Relaxed structures from a DFT study of the Σ89 (850)[001] symmetric tilt grain boundary in fcc Rh

They can include metastable forms and reference structures, such as a clean host or a free molecule. Learned potentials proposed many of the starting structures, and made any amorphous part.

One form of the boundary (Rh146), relaxed in r2SCAN:
146
Lattice="3.8006 0 0 -1.9003 17.9275 0 0 0 30.0821" pbc="T T T"
Rh 2.85 1.006 0.129
Rh 0.95 7.859 0.306
Rh -0.95 14.69 0.625
Rh 2.85 3.622 0.712
Rh 0.95 10.464 0.972
Rh -0.95 17.31 1.183
Rh 2.85 6.247 1.308
Rh 0.95 13.083 1.588
Rh 0.95 2.017 1.708
Rh 2.85 8.866 1.93
Rh 0.95 15.69 2.228
Rh 0.95 4.636 2.317
Rh -0.95 11.476 2.602
Rh 2.85 0.397 2.753
Rh 0.95 7.268 2.914
Rh -0.95 14.085 3.219
Rh 2.85 3.028 3.29
Rh 0.95 9.871 3.579
Rh -0.95 16.698 3.816
Rh 2.85 5.655 3.937
Rh 0.95 12.479 4.219
Rh 0.95 1.408 4.311
Rh 2.85 8.287 4.519
Rh 0.95 4.038 4.915
Rh 0.95 15.093 4.865
Rh -0.95 10.857 5.25
Rh 0.95 17.706 5.398
Rh 0.95 6.657 5.506
Rh -0.95 13.498 5.828
Rh 2.85 2.459 5.854
Rh 0.95 9.252 6.257
Rh -0.95 16.102 6.501
Rh 2.85 5.033 6.557
Rh 0.95 11.804 6.848
Rh 0.95 0.821 6.889
Rh 2.85 7.645 7.017
Rh 0.95 3.469 7.583
Rh 0.95 14.526 7.579
Rh 0.95 6.003 8.124
Rh 0.95 17.096 8.122
Rh -0.95 10.054 8.197
Rh 2.85 1.833 8.282
Rh -0.95 12.819 8.261
Rh 2.85 4.471 9.448
Rh 2.85 7.209 9.389
Rh 0.95 0.461 9.486
Rh 0.95 11.501 9.507
Rh -0.95 15.595 9.472
Rh 0.95 8.922 10.016
Rh 2.85 2.005 10.644
Rh -0.95 13.119 10.651
Rh 0.95 6.198 10.781
Rh 0.95 17.24 10.884
Rh -0.95 10.483 11.073
Rh 0.95 3.64 11.361
Rh 0.95 14.716 11.435
Rh 2.85 7.884 11.796
Rh 0.95 0.997 12.068
Rh 0.95 12.1 12.143
Rh 2.85 5.235 12.362
Rh -0.95 16.303 12.512
Rh 0.95 9.468 12.728
Rh 2.85 2.654 13.09
Rh -0.95 13.725 13.159
Rh 0.95 6.858 13.394
Rh 0.95 17.924 13.584
Rh -0.95 11.086 13.712
Rh 0.95 4.245 14.023
Rh 0.95 15.318 14.131
Rh 2.85 8.469 14.381
Rh 0.95 1.624 14.652
Rh 0.95 12.701 14.748
Rh 2.85 5.854 15.005
Rh -0.95 16.921 15.17
Rh 0.95 10.068 15.347
Rh 2.85 3.238 15.666
Rh -0.95 14.306 15.753
Rh 0.95 7.464 16.013
Rh 2.85 0.617 16.225
Rh -0.95 11.681 16.349
Rh 0.95 4.844 16.629
Rh 0.95 15.911 16.749
Rh -0.95 9.061 16.971
Rh 0.95 2.237 17.269
Rh 0.95 13.292 17.358
Rh 2.85 6.451 17.643
Rh -0.95 17.531 17.795
Rh 0.95 10.66 17.955
Rh 2.85 3.842 18.26
Rh -0.95 14.899 18.331
Rh 0.95 8.056 18.62
Rh 2.85 1.229 18.857
Rh -0.95 12.273 18.978
Rh 0.95 5.448 19.26
Rh 0.95 16.519 19.352
Rh -0.95 9.641 19.56
Rh 0.95 2.835 19.906
Rh 0.95 13.89 19.956
Rh 2.85 7.07 20.291
Rh 0.95 0.222 20.439
Rh 0.95 11.27 20.547
Rh 2.85 4.43 20.869
Rh -0.95 15.469 20.895
Rh 0.95 8.675 21.298
Rh 2.85 1.826 21.542
Rh -0.95 12.895 21.598
Rh 0.95 6.123 21.889
Rh 0.95 17.107 21.93
Rh -0.95 10.282 22.058
Rh 0.95 3.401 22.62
Rh 0.95 14.458 22.624
Rh 0.95 0.831 23.163
Rh 2.85 7.874 23.238
Rh 0.95 11.925 23.165
Rh 2.85 5.109 23.302
Rh -0.95 16.095 23.323
Rh -0.95 10.719 24.43
Rh 2.85 2.333 24.513
Rh 0.95 6.427 24.548
Rh -0.95 13.456 24.489
Rh 0.95 17.466 24.527
Rh 0.95 9.006 25.057
Rh 2.85 4.808 25.692
Rh -0.95 15.922 25.685
Rh 0.95 11.729 25.822
Rh 0.95 0.688 25.925
Rh 2.85 7.445 26.114
Rh 0.95 14.288 26.402
Rh 0.95 3.211 26.476
Rh -0.95 10.043 26.837
Rh 0.95 16.931 27.109
Rh 0.95 5.827 27.185
Rh -0.95 12.693 27.403
Rh 2.85 1.624 27.553
Rh 0.95 8.459 27.769
Rh -0.95 15.273 28.131
Rh 2.85 4.202 28.2
Rh 0.95 11.069 28.435
Rh 0.95 0.004 28.625
Rh 2.85 6.841 28.753
Rh 0.95 13.682 29.064
Rh 0.95 2.61 29.172
Rh -0.95 9.458 29.422
Rh 0.95 16.304 29.693
Rh 0.95 5.226 29.79
Rh -0.95 12.073 30.046

One form of the boundary (Rh146), relaxed in r2SCAN:
146
Lattice="3.8006 0 0 -1.9003 17.9275 0 0 0 30.0821" pbc="T T T"
Rh -0.95 12.273 0.008
Rh 2.85 1.229 0.129
Rh 0.95 8.056 0.366
Rh 2.85 3.842 0.726
Rh -0.95 14.899 0.655
Rh 0.95 10.66 1.031
Rh -0.95 17.531 1.192
Rh 2.85 6.451 1.343
Rh 0.95 13.292 1.628
Rh 0.95 2.237 1.717
Rh -0.95 9.061 2.015
Rh 0.95 15.911 2.237
Rh 0.95 4.844 2.357
Rh -0.95 11.681 2.637
Rh 2.85 0.617 2.762
Rh 0.95 7.464 2.973
Rh -0.95 14.305 3.233
Rh 2.85 3.237 3.32
Rh 0.95 10.068 3.639
Rh -0.95 16.921 3.816
Rh 2.85 5.854 3.981
Rh 0.95 12.701 4.238
Rh 0.95 1.624 4.334
Rh 2.85 8.469 4.605
Rh 0.95 15.318 4.855
Rh 0.95 4.245 4.963
Rh -0.95 11.086 5.274
Rh 0.95 17.924 5.402
Rh 0.95 6.858 5.592
Rh -0.95 13.725 5.827
Rh 2.85 2.654 5.896
Rh 0.95 9.468 6.258
Rh -0.95 16.303 6.474
Rh 2.85 5.235 6.624
Rh 0.95 12.1 6.843
Rh 0.95 0.997 6.918
Rh 2.85 7.884 7.19
Rh 0.95 3.64 7.625
Rh 0.95 14.716 7.551
Rh -0.95 10.483 7.914
Rh 0.95 17.24 8.102
Rh 0.95 6.198 8.205
Rh 2.85 2.005 8.342
Rh -0.95 13.119 8.335
Rh 0.95 8.922 8.97
Rh 0.95 0.461 9.5
Rh 2.85 4.471 9.538
Rh 0.95 11.501 9.479
Rh -0.95 15.595 9.515
Rh 2.85 7.209 9.597
Rh 2.85 1.833 10.704
Rh -0.95 12.819 10.725
Rh -0.95 10.054 10.789
Rh 0.95 6.003 10.862
Rh 0.95 17.096 10.864
Rh 0.95 3.469 11.403
Rh 0.95 14.526 11.407
Rh 2.85 7.645 11.969
Rh 0.95 0.821 12.098
Rh 0.95 11.804 12.138
Rh 2.85 5.033 12.429
Rh -0.95 16.102 12.485
Rh 0.95 9.252 12.729
Rh 2.85 2.459 13.132
Rh -0.95 13.498 13.158
Rh 0.95 6.657 13.48
Rh 0.95 17.706 13.588
Rh -0.95 10.857 13.736
Rh 0.95 4.038 14.071
Rh 0.95 15.093 14.121
Rh 2.85 8.287 14.467
Rh 0.95 1.408 14.675
Rh 0.95 12.479 14.767
Rh 2.85 5.655 15.049
Rh -0.95 16.698 15.17
Rh 0.95 9.871 15.407
Rh 2.85 3.028 15.696
Rh -0.95 14.085 15.767
Rh 0.95 7.268 16.072
Rh 2.85 0.397 16.233
Rh -0.95 11.476 16.384
Rh 0.95 4.636 16.669
Rh 0.95 15.69 16.758
Rh 2.85 8.866 17.056
Rh 0.95 2.017 17.278
Rh 0.95 13.083 17.398
Rh 2.85 6.247 17.678
Rh -0.95 17.31 17.803
Rh 0.95 10.464 18.014
Rh 2.85 3.622 18.274
Rh -0.95 14.69 18.361
Rh 0.95 7.859 18.68
Rh 2.85 1.006 18.857
Rh -0.95 12.074 19.022
Rh 0.95 5.226 19.279
Rh 0.95 16.304 19.375
Rh -0.95 9.458 19.646
Rh 0.95 2.61 19.896
Rh 0.95 13.682 20.004
Rh 2.85 6.841 20.315
Rh 0.95 0.004 20.443
Rh 0.95 11.069 20.633
Rh 2.85 4.202 20.868
Rh -0.95 15.273 20.937
Rh 0.95 8.459 21.299
Rh 2.85 1.624 21.515
Rh -0.95 12.693 21.665
Rh 0.95 5.827 21.884
Rh 0.95 16.931 21.959
Rh -0.95 10.043 22.231
Rh 0.95 3.211 22.592
Rh 0.95 14.288 22.666
Rh 2.85 7.445 22.955
Rh 0.95 0.688 23.143
Rh 0.95 11.729 23.246
Rh 2.85 4.808 23.376
Rh -0.95 15.922 23.384
Rh 0.95 9.006 24.011
Rh 0.95 6.427 24.52
Rh 0.95 17.467 24.541
Rh 2.85 2.333 24.556
Rh -0.95 10.719 24.638
Rh -0.95 13.456 24.579
Rh -0.95 16.095 25.745
Rh 2.85 5.109 25.766
Rh 2.85 7.873 25.83
Rh 0.95 0.831 25.905
Rh 0.95 11.925 25.903
Rh 0.95 3.401 26.448
Rh 0.95 14.458 26.444
Rh -0.95 10.282 27.01
Rh 0.95 17.107 27.139
Rh 0.95 6.123 27.179
Rh 2.85 1.826 27.526
Rh -0.95 12.895 27.47
Rh 0.95 8.675 27.77
Rh 2.85 4.43 28.199
Rh -0.95 15.469 28.174
Rh 0.95 11.27 28.521
Rh 0.95 0.222 28.629
Rh 2.85 7.07 28.777
Rh 0.95 13.89 29.113
Rh 0.95 2.834 29.162
Rh -0.95 9.641 29.508
Rh 0.95 16.519 29.716
Rh 0.95 5.448 29.808

One form of the boundary (Rh150), relaxed in r2SCAN:
150
Lattice="3.8006 0 0 -1.9003 17.9275 0 0 0 30.8954" pbc="T T T"
Rh 2.85 1 0.175
Rh 0.95 7.829 0.41
Rh -0.95 14.706 0.555
Rh 2.85 3.605 0.793
Rh 0.95 10.479 0.933
Rh -0.95 17.323 1.163
Rh 2.85 6.218 1.395
Rh 0.95 13.102 1.541
Rh 0.95 2.002 1.808
Rh 2.85 8.852 1.963
Rh 0.95 15.724 2.14
Rh 0.95 4.61 2.413
Rh -0.95 11.488 2.537
Rh 2.85 0.398 2.816
Rh 0.95 7.229 3.001
Rh -0.95 14.117 3.146
Rh 2.85 3.005 3.412
Rh 0.95 9.881 3.518
Rh -0.95 16.725 3.79
Rh 2.85 5.607 4.03
Rh 0.95 12.505 4.165
Rh 0.95 1.4 4.436
Rh 2.85 8.252 4.544
Rh 0.95 15.141 4.738
Rh 0.95 4.01 5.068
Rh -0.95 10.889 5.142
Rh 0.95 17.706 5.471
Rh 0.95 6.615 5.62
Rh -0.95 13.509 5.731
Rh 2.85 2.417 6.04
Rh 0.95 9.309 6.079
Rh -0.95 16.106 6.475
Rh 2.85 5.014 6.717
Rh 0.95 11.883 6.786
Rh 0.95 0.729 7.069
Rh 2.85 7.663 7.106
Rh 0.95 14.499 7.239
Rh 0.95 3.44 7.786
Rh -0.95 10.319 7.817
Rh 0.95 6.006 8.334
Rh -0.95 12.855 8.354
Rh 0.95 16.902 8.425
Rh 2.85 1.745 8.487
Rh 0.95 8.669 8.496
Rh 0.95 14.078 9.615
Rh 0.95 0.422 9.736
Rh 2.85 4.501 9.686
Rh 2.85 7.294 9.694
Rh 0.95 11.334 9.669
Rh -0.95 15.78 10.259
Rh 0.95 8.861 10.847
Rh 2.85 2.033 10.883
Rh -0.95 13.068 11.008
Rh 0.95 6.153 11.095
Rh 0.95 17.335 11.315
Rh -0.95 10.498 11.564
Rh 0.95 3.631 11.66
Rh 0.95 14.746 12.034
Rh 2.85 7.843 12.266
Rh 0.95 1.02 12.385
Rh 0.95 12.091 12.575
Rh 2.85 5.213 12.718
Rh -0.95 16.327 12.982
Rh 0.95 9.51 13.289
Rh 2.85 2.643 13.396
Rh -0.95 13.72 13.622
Rh 0.95 6.834 13.772
Rh 2.85 0.011 13.965
Rh -0.95 11.102 14.23
Rh 0.95 4.234 14.358
Rh 0.95 15.332 14.636
Rh 2.85 8.466 14.831
Rh 0.95 1.62 14.986
Rh 0.95 12.714 15.217
Rh 2.85 5.827 15.374
Rh -0.95 16.928 15.622
Rh 0.95 10.099 15.858
Rh 2.85 3.222 16.003
Rh -0.95 14.322 16.241
Rh 0.95 7.449 16.381
Rh 2.85 0.605 16.611
Rh -0.95 11.71 16.843
Rh 0.95 4.826 16.989
Rh 0.95 15.926 17.256
Rh -0.95 9.076 17.411
Rh 0.95 2.204 17.587
Rh 0.95 13.318 17.861
Rh 2.85 6.439 17.984
Rh -0.95 17.529 18.264
Rh 0.95 10.699 18.449
Rh 2.85 3.811 18.593
Rh -0.95 14.922 18.86
Rh 0.95 8.046 18.966
Rh 2.85 1.203 19.237
Rh -0.95 12.321 19.477
Rh 0.95 5.423 19.613
Rh 0.95 16.527 19.884
Rh -0.95 9.675 19.992
Rh 0.95 2.787 20.186
Rh 0.95 13.917 20.515
Rh 2.85 7.039 20.59
Rh 0.95 0.221 20.919
Rh 0.95 11.312 21.068
Rh 2.85 4.419 21.178
Rh 0.95 8.619 21.527
Rh -0.95 15.511 21.488
Rh 2.85 1.821 21.922
Rh 0.95 6.045 22.234
Rh -0.95 12.914 22.165
Rh 0.95 17.199 22.516
Rh -0.95 10.265 22.554
Rh 0.95 3.429 22.687
Rh 0.95 14.487 23.234
Rh 2.85 7.608 23.265
Rh 2.85 5.072 23.801
Rh 0.95 11.922 23.782
Rh 0.95 1.026 23.873
Rh 0.95 9.259 23.944
Rh -0.95 16.182 23.935
Rh 0.95 3.849 25.063
Rh 0.95 6.593 25.117
Rh -0.95 10.634 25.142
Rh -0.95 13.426 25.134
Rh 0.95 17.505 25.184
Rh 2.85 2.147 25.707
Rh 0.95 9.066 26.295
Rh -0.95 15.895 26.331
Rh 2.85 4.86 26.456
Rh 0.95 11.774 26.543
Rh 0.95 0.592 26.763
Rh 2.85 7.43 27.012
Rh 0.95 14.297 27.107
Rh 0.95 3.182 27.482
Rh -0.95 10.084 27.713
Rh 0.95 16.907 27.833
Rh 0.95 5.836 28.023
Rh -0.95 12.714 28.165
Rh 2.85 1.6 28.429
Rh 0.95 8.418 28.736
Rh -0.95 15.284 28.844
Rh 2.85 4.207 29.07
Rh 0.95 11.094 29.22
Rh -0.95 17.917 29.413
Rh 2.85 6.825 29.678
Rh 0.95 13.693 29.806
Rh 0.95 2.595 30.084
Rh -0.95 9.461 30.279
Rh 0.95 16.307 30.434
Rh 0.95 5.213 30.665
Rh -0.95 12.1 30.821

One form of the boundary (Rh146), relaxed in r2SCAN:
146
Lattice="3.8006 0 0 -1.9003 17.9275 0 0 0 30.1024" pbc="T T T"
Rh 2.85 0.796 0.137
Rh 0.95 7.655 0.337
Rh -0.95 14.52 0.424
Rh 2.85 3.408 0.834
Rh 0.95 10.273 0.921
Rh -0.95 17.132 1.12
Rh 2.85 6.037 1.389
Rh 0.95 12.905 1.45
Rh 0.95 1.81 1.799
Rh 2.85 8.661 1.922
Rh 0.95 15.525 2.034
Rh 0.95 4.414 2.432
Rh -0.95 11.278 2.495
Rh 2.85 0.219 2.771
Rh 0.95 7.046 2.957
Rh -0.95 13.915 3.02
Rh 2.85 2.818 3.46
Rh 0.95 9.676 3.542
Rh -0.95 16.55 3.729
Rh 2.85 5.416 4.035
Rh 0.95 12.28 4.076
Rh 0.95 1.236 4.423
Rh 2.85 8.083 4.509
Rh 0.95 14.943 4.577
Rh 0.95 3.799 5.117
Rh -0.95 10.666 5.161
Rh 0.95 17.54 5.396
Rh 0.95 6.427 5.557
Rh -0.95 13.285 5.574
Rh 2.85 2.212 6.173
Rh 0.95 9.09 6.227
Rh -0.95 15.929 6.36
Rh 2.85 4.758 6.766
Rh 0.95 11.615 6.779
Rh 0.95 0.547 6.951
Rh 2.85 7.464 6.967
Rh 0.95 14.272 6.98
Rh 0.95 3.165 8.155
Rh 0.95 5.986 8.155
Rh -0.95 10.045 8.155
Rh -0.95 12.831 8.155
Rh 0.95 16.812 8.155
Rh 2.85 7.464 9.342
Rh 0.95 14.272 9.329
Rh 0.95 0.547 9.358
Rh 2.85 4.758 9.544
Rh 0.95 11.615 9.53
Rh -0.95 15.929 9.95
Rh 2.85 2.212 10.136
Rh 0.95 9.09 10.082
Rh -0.95 13.285 10.735
Rh 0.95 6.427 10.752
Rh 0.95 17.54 10.913
Rh -0.95 10.666 11.148
Rh 0.95 3.799 11.192
Rh 0.95 14.943 11.732
Rh 2.85 8.083 11.8
Rh 0.95 1.236 11.886
Rh 0.95 12.28 12.233
Rh 2.85 5.416 12.274
Rh -0.95 16.55 12.58
Rh 2.85 2.818 12.849
Rh 0.95 9.676 12.767
Rh -0.95 13.915 13.29
Rh 0.95 7.046 13.352
Rh 2.85 0.219 13.538
Rh -0.95 11.278 13.814
Rh 0.95 4.414 13.877
Rh 0.95 15.525 14.275
Rh 2.85 8.661 14.387
Rh 0.95 1.81 14.51
Rh 2.85 6.037 14.921
Rh 0.95 12.905 14.859
Rh -0.95 17.132 15.189
Rh 0.95 10.273 15.388
Rh 2.85 3.408 15.475
Rh -0.95 14.52 15.885
Rh 0.95 7.655 15.972
Rh 2.85 0.796 16.172
Rh -0.95 11.89 16.44
Rh 0.95 5.022 16.501
Rh 0.95 16.117 16.85
Rh -0.95 9.267 16.973
Rh 0.95 2.402 17.085
Rh 2.85 6.649 17.546
Rh 0.95 13.513 17.484
Rh -0.95 17.708 17.822
Rh 0.95 10.882 18.008
Rh 2.85 4.013 18.071
Rh -0.95 15.109 18.511
Rh 0.95 8.252 18.593
Rh 2.85 1.377 18.78
Rh 0.95 5.647 19.127
Rh -0.95 12.511 19.087
Rh 0.95 16.692 19.474
Rh 0.95 2.984 19.628
Rh -0.95 9.845 19.56
Rh 2.85 7.261 20.212
Rh 0.95 14.128 20.168
Rh 0.95 0.388 20.447
Rh 2.85 4.643 20.626
Rh 0.95 11.5 20.609
Rh -0.95 15.715 21.224
Rh 0.95 8.837 21.279
Rh 2.85 1.998 21.411
Rh 0.95 6.312 21.83
Rh -0.95 13.17 21.817
Rh 0.95 3.655 22.032
Rh -0.95 10.463 22.018
Rh 0.95 17.38 22.003
Rh 0.95 1.115 23.206
Rh 2.85 5.096 23.206
Rh 2.85 7.883 23.206
Rh 0.95 11.942 23.206
Rh 0.95 14.762 23.206
Rh 0.95 3.655 24.38
Rh -0.95 10.463 24.393
Rh 0.95 17.38 24.409
Rh 0.95 6.312 24.582
Rh -0.95 13.17 24.595
Rh 2.85 1.998 25.001
Rh 0.95 8.837 25.133
Rh -0.95 15.715 25.187
Rh 2.85 4.643 25.786
Rh 0.95 11.5 25.803
Rh 0.95 0.388 25.964
Rh 2.85 7.261 26.2
Rh 0.95 14.128 26.243
Rh 0.95 2.984 26.783
Rh -0.95 9.845 26.851
Rh 0.95 16.692 26.937
Rh 0.95 5.647 27.285
Rh -0.95 12.511 27.325
Rh 2.85 1.377 27.631
Rh 0.95 8.252 27.818
Rh -0.95 15.109 27.901
Rh 2.85 4.013 28.341
Rh 0.95 10.882 28.403
Rh -0.95 17.708 28.589
Rh 2.85 6.649 28.865
Rh 0.95 13.513 28.928
Rh 0.95 2.402 29.326
Rh -0.95 9.267 29.438
Rh 0.95 16.117 29.561
Rh 0.95 5.022 29.91
Rh -0.95 11.89 29.972

One form of the boundary (Rh144), relaxed in r2SCAN:
144
Lattice="3.8006 0 0 -1.9003 17.9275 0 0 0 29.6863" pbc="T T T"
Rh 1.9 4.051 0.398
Rh 0 10.926 0.403
Rh 1.9 17.761 0.637
Rh 0 13.54 0.972
Rh 1.9 6.648 1.052
Rh 0 2.456 1.385
Rh 1.9 9.284 1.501
Rh 0 16.173 1.586
Rh 1.9 11.935 1.948
Rh 0 5.047 2.082
Rh 1.9 0.864 2.354
Rh 0 7.648 2.606
Rh 1.9 14.556 2.592
Rh 1.9 3.468 3.043
Rh 0 10.303 3.008
Rh 1.9 17.182 3.193
Rh 0 12.945 3.568
Rh 1.9 6.036 3.735
Rh 0 1.843 4.023
Rh 1.9 8.641 4.156
Rh 0 15.56 4.152
Rh 1.9 11.372 4.505
Rh 0 4.429 4.791
Rh 1.9 0.227 4.993
Rh 1.9 13.941 5.203
Rh 0 6.972 5.382
Rh 1.9 2.793 5.605
Rh 0 9.731 5.567
Rh 1.9 16.533 5.659
Rh 0 12.403 6.236
Rh 0 1.032 6.805
Rh 1.9 8.14 6.828
Rh 0 14.927 6.762
Rh 1.9 5.305 6.872
Rh 1.9 10.784 6.92
Rh 1.9 2.54 8.02
Rh 1.9 16.157 8.013
Rh 0 9.533 8.146
Rh 1.9 13.439 8.072
Rh 0 6.83 8.236
Rh 0 17.897 8.56
Rh 0 4.259 8.789
Rh 1.9 11.057 9.282
Rh 0 15.193 9.412
Rh 1.9 8.401 9.526
Rh 0 1.593 9.553
Rh 1.9 5.81 9.883
Rh 0 12.662 9.998
Rh 1.9 16.901 10.375
Rh 1.9 3.225 10.536
Rh 0 10.049 10.712
Rh 1.9 14.261 10.986
Rh 0 7.392 11.054
Rh 1.9 0.586 11.213
Rh 0 4.797 11.538
Rh 1.9 11.695 11.734
Rh 0 15.89 11.986
Rh 0 2.193 12.186
Rh 1.9 9.027 12.179
Rh 1.9 6.396 12.605
Rh 0 13.279 12.647
Rh 1.9 17.494 12.928
Rh 1.9 3.795 13.191
Rh 0 10.669 13.279
Rh 1.9 14.884 13.604
Rh 0 8.014 13.713
Rh 1.9 1.178 13.821
Rh 0 5.386 14.184
Rh 1.9 12.279 14.313
Rh 0 16.49 14.591
Rh 0 2.78 14.819
Rh 1.9 9.646 14.807
Rh 1.9 7.002 15.246
Rh 0 13.877 15.241
Rh 0 0.166 15.48
Rh 1.9 4.388 15.815
Rh 0 11.28 15.895
Rh 1.9 15.471 16.228
Rh 0 8.643 16.344
Rh 1.9 1.755 16.429
Rh 0 5.993 16.791
Rh 1.9 12.88 16.925
Rh 0 17.064 17.197
Rh 0 3.372 17.435
Rh 1.9 10.279 17.45
Rh 1.9 7.624 17.852
Rh 0 14.459 17.886
Rh 0 0.746 18.036
Rh 1.9 4.983 18.411
Rh 0 11.892 18.578
Rh 1.9 16.084 18.866
Rh 1.9 2.368 18.995
Rh 0 9.287 18.999
Rh 0 6.556 19.349
Rh 1.9 13.499 19.634
Rh 0 17.7 19.836
Rh 0 3.986 20.046
Rh 1.9 10.955 20.225
Rh 1.9 8.197 20.41
Rh 0 15.134 20.449
Rh 0 1.394 20.502
Rh 1.9 5.525 21.079
Rh 1.9 3.001 21.605
Rh 1.9 16.896 21.648
Rh 0 9.787 21.671
Rh 0 12.622 21.715
Rh 0 7.143 21.763
Rh 0 1.771 22.856
Rh 0 4.488 22.915
Rh 0 15.387 22.863
Rh 1.9 8.395 22.989
Rh 1.9 11.097 23.079
Rh 1.9 0.03 23.403
Rh 1.9 13.669 23.632
Rh 0 6.87 24.125
Rh 1.9 2.735 24.255
Rh 0 9.526 24.369
Rh 1.9 16.334 24.396
Rh 0 12.118 24.726
Rh 1.9 5.265 24.841
Rh 0 1.026 25.219
Rh 0 14.702 25.379
Rh 1.9 7.878 25.555
Rh 0 3.666 25.829
Rh 1.9 10.535 25.897
Rh 0 17.342 26.057
Rh 1.9 13.13 26.381
Rh 0 6.233 26.577
Rh 1.9 2.038 26.829
Rh 0 8.901 27.022
Rh 1.9 15.735 27.029
Rh 0 11.531 27.449
Rh 1.9 4.649 27.49
Rh 0 0.434 27.771
Rh 0 14.133 28.035
Rh 1.9 7.259 28.122
Rh 0 3.043 28.447
Rh 1.9 9.913 28.556
Rh 0 16.749 28.664
Rh 1.9 12.542 29.027
Rh 0 5.648 29.157
Rh 1.9 1.437 29.434
Rh 0 8.282 29.65
Rh 1.9 15.148 29.662

The cleaved cell (Rh146, net moment 1.4 μB), relaxed in r2SCAN:
146
Lattice="3.8006 0 0 -1.9003 17.9275 0 0 0 43.0821" pbc="T T F"
Rh 2.851 7.237 6.91
Rh 0.951 0.424 7.121
Rh 0.951 11.444 7.289
Rh 2.851 4.631 7.511
Rh -0.95 15.728 7.671
Rh 0.951 8.835 7.82
Rh 2.851 2.015 8.042
Rh -0.95 13.068 8.191
Rh 0.951 6.215 8.368
Rh 0.951 17.301 8.554
Rh -0.95 10.433 8.733
Rh 0.951 3.603 8.971
Rh 0.951 14.677 9.114
Rh 2.851 7.841 9.412
Rh 0.951 1.016 9.622
Rh 0.951 12.094 9.771
Rh 2.851 5.246 10.032
Rh -0.95 16.335 10.197
Rh 0.951 9.48 10.401
Rh 2.851 2.641 10.64
Rh -0.95 13.711 10.781
Rh 0.951 6.855 11.037
Rh 2.851 0.018 11.222
Rh -0.95 11.082 11.371
Rh 0.951 4.232 11.631
Rh 0.951 15.305 11.771
Rh 2.851 8.448 11.998
Rh 0.951 1.612 12.232
Rh 0.951 12.675 12.378
Rh 2.851 5.832 12.637
Rh -0.95 16.917 12.793
Rh 0.951 10.052 12.989
Rh 2.851 3.216 13.239
Rh -0.95 14.288 13.361
Rh 0.951 7.444 13.644
Rh 2.851 0.612 13.841
Rh -0.95 11.669 13.99
Rh 0.951 4.826 14.248
Rh 0.951 15.903 14.376
Rh -0.95 9.044 14.607
Rh 0.951 2.223 14.88
Rh 0.951 13.282 14.995
Rh 2.851 6.438 15.287
Rh -0.95 17.529 15.427
Rh 0.951 10.651 15.589
Rh 2.851 3.83 15.86
Rh -0.95 14.892 15.952
Rh 0.951 8.044 16.25
Rh 2.851 1.223 16.472
Rh -0.95 12.266 16.614
Rh 0.951 5.437 16.886
Rh 0.951 16.511 16.974
Rh -0.95 9.631 17.194
Rh 0.951 2.827 17.522
Rh 0.951 13.885 17.585
Rh 2.851 7.062 17.935
Rh 0.951 0.22 18.065
Rh 0.951 11.263 18.181
Rh 2.851 4.422 18.49
Rh -0.95 15.465 18.521
Rh 0.951 8.666 18.939
Rh 2.851 1.824 19.165
Rh -0.95 12.89 19.233
Rh 0.951 6.111 19.526
Rh 0.951 17.104 19.553
Rh -0.95 10.274 19.69
Rh 0.951 3.396 20.231
Rh 0.951 14.455 20.253
Rh 0.951 0.829 20.776
Rh 0.951 11.92 20.795
Rh 2.851 5.08 20.94
Rh 2.851 7.856 20.864
Rh -0.95 16.09 20.947
Rh 2.851 2.346 22.129
Rh -0.95 10.712 22.062
Rh -0.95 13.457 22.118
Rh 0.951 17.478 22.149
Rh 0.951 6.418 22.186
Rh 0.951 8.999 22.688
Rh 2.851 4.817 23.339
Rh -0.95 15.943 23.306
Rh 0.951 11.731 23.445
Rh 0.951 0.707 23.543
Rh 2.851 7.445 23.748
Rh 0.951 14.3 24.005
Rh 0.951 3.223 24.114
Rh -0.95 10.042 24.469
Rh 0.951 16.948 24.727
Rh 0.951 5.832 24.833
Rh -0.95 12.704 25.007
Rh 2.851 1.64 25.183
Rh 0.951 8.46 25.407
Rh -0.95 15.285 25.742
Rh 2.851 4.207 25.85
Rh 0.951 11.07 26.058
Rh 0.951 0.022 26.244
Rh 2.851 6.844 26.402
Rh 0.951 13.692 26.674
Rh 0.951 2.618 26.827
Rh -0.95 9.46 27.068
Rh 0.951 16.321 27.305
Rh 0.951 5.228 27.446
Rh -0.95 12.081 27.641
Rh 2.851 1.02 27.84
Rh 0.951 7.856 28.026
Rh -0.95 14.697 28.308
Rh 2.851 3.624 28.454
Rh 0.951 10.461 28.675
Rh -0.95 17.328 28.88
Rh 2.851 6.246 29.043
Rh 0.951 13.089 29.272
Rh 0.951 2.024 29.451
Rh 2.851 8.857 29.68
Rh 0.951 15.706 29.904
Rh 0.951 4.634 30.067
Rh -0.95 11.477 30.282
Rh 2.851 0.407 30.477
Rh 0.951 7.252 30.662
Rh -0.95 14.094 30.906
Rh 2.851 3.026 31.073
Rh 0.951 9.872 31.286
Rh -0.95 16.729 31.49
Rh 2.851 5.658 31.675
Rh 0.951 12.502 31.882
Rh 0.951 1.433 32.058
Rh 2.851 8.28 32.269
Rh 0.951 15.134 32.491
Rh 0.951 4.06 32.661
Rh -0.95 10.894 32.881
Rh 0.951 17.747 33.08
Rh 0.951 6.668 33.273
Rh -0.95 13.501 33.496
Rh 2.851 2.423 33.666
Rh 0.951 9.243 33.945
Rh -0.95 16.099 34.149
Rh 2.851 5.013 34.324
Rh 0.951 11.858 34.545
Rh 0.951 0.793 34.728
Rh 2.851 7.64 34.861
Rh 0.951 14.5 35.077
Rh 0.951 3.422 35.249
Rh -0.95 10.278 35.405
Rh 0.951 17.139 35.601
Rh 0.951 6.029 35.766
Rh -0.95 12.894 35.991
Rh 2.851 1.83 36.172
